Relaxed structures: Fm-3m ZrN(100) on Pm-3m NiAl(110)

9 cells of ZrN(100) on 8 of NiAl(110), with [02-1] along [1-11]; the film is strained by +1.9% and −4.0% in the plane and +0.5% along its normal. The learned potential PET-MAD placed the film on the substrate, for up to three pairs of terminations. DFT then relaxed up to 6 Å on each side of the interface, with the rest of the substrate held and the rest of the film rigid, and the same atoms of each slab alone.

The strained slab of Fm-3m ZrN(100) alone (54 N and 54 Zr atoms), relaxed in r2SCAN+rVV10:
108
Lattice="5.7145 8.0815 0 -5.7145 8.0815 0 0 0 25.6" pbc="T T F"
N -0.674 1.549 6.999
N 1.866 3.345 6.999
N -2.578 4.243 6.999
N -0.039 6.039 6.999
N -4.483 6.937 6.999
N 2.501 7.835 6.999
N -1.943 8.733 6.999
N 0.596 10.529 6.999
N -1.308 13.223 6.999
Zr -0.357 3.795 7.165
Zr 2.183 5.59 7.165
Zr -2.261 6.489 7.165
Zr 4.723 7.386 7.165
Zr 0.279 8.284 7.165
Zr -4.166 9.183 7.165
Zr 2.819 10.08 7.165
Zr -1.626 10.978 7.165
Zr 0.914 12.774 7.165
N -0.356 3.794 9.337
N 2.183 5.59 9.337
N -2.261 6.488 9.338
N 4.723 7.386 9.338
N 0.279 8.284 9.338
N -4.166 9.182 9.337
N 2.818 10.08 9.337
N -1.626 10.978 9.338
N 0.914 12.774 9.338
Zr -0.674 1.549 9.372
Zr 1.866 3.345 9.372
Zr -2.579 4.243 9.372
Zr -0.039 6.039 9.372
Zr -4.484 6.937 9.372
Zr 2.501 7.835 9.372
Zr -1.944 8.733 9.372
Zr 0.596 10.529 9.372
Zr -1.309 13.223 9.372
N -0.674 1.549 11.65
N 1.866 3.345 11.65
Zr -0.356 3.794 11.65
N -2.578 4.243 11.65
Zr 2.184 5.59 11.65
N -0.039 6.039 11.65
Zr -2.261 6.488 11.65
N -4.483 6.937 11.65
Zr 4.723 7.386 11.65
N 2.501 7.835 11.65
Zr 0.279 8.284 11.65
N -1.943 8.733 11.65
Zr -4.166 9.182 11.65
Zr 2.819 10.08 11.65
N 0.596 10.529 11.65
Zr -1.626 10.978 11.65
Zr 0.914 12.774 11.65
N -1.309 13.223 11.65
Zr -0.674 1.549 13.951
Zr 1.866 3.345 13.951
N -0.356 3.794 13.951
Zr -2.578 4.243 13.951
N 2.184 5.59 13.951
Zr -0.039 6.039 13.951
N -2.261 6.488 13.951
Zr -4.483 6.937 13.951
N 4.723 7.386 13.951
Zr 2.501 7.835 13.951
N 0.279 8.284 13.951
Zr -1.943 8.733 13.951
N -4.166 9.182 13.951
N 2.819 10.08 13.951
Zr 0.596 10.529 13.951
N -1.626 10.978 13.951
N 0.914 12.774 13.951
Zr -1.309 13.223 13.951
Zr -0.357 3.793 16.233
Zr 2.183 5.589 16.233
Zr -2.262 6.487 16.233
Zr 4.722 7.385 16.233
Zr 0.278 8.283 16.233
Zr -4.167 9.181 16.233
Zr 2.817 10.079 16.233
Zr -1.627 10.977 16.233
Zr 0.913 12.772 16.233
N -0.673 1.548 16.267
N 1.867 3.344 16.267
N -2.578 4.242 16.267
N -0.038 6.038 16.267
N -4.483 6.936 16.267
N 2.502 7.834 16.267
N -1.943 8.732 16.267
N 0.597 10.528 16.267
N -1.308 13.222 16.267
Zr -0.673 1.55 18.428
Zr 1.866 3.346 18.428
Zr -2.578 4.244 18.428
Zr -0.039 6.04 18.428
Zr -4.483 6.938 18.428
Zr 2.501 7.836 18.428
Zr -1.943 8.734 18.428
Zr 0.596 10.529 18.428
Zr -1.308 13.223 18.428
N -0.354 3.794 18.63
N 2.185 5.59 18.63
N -2.259 6.488 18.63
N 4.725 7.386 18.63
N 0.28 8.284 18.63
N -4.164 9.182 18.63
N 2.82 10.08 18.63
N -1.624 10.978 18.63
N 0.915 12.774 18.63
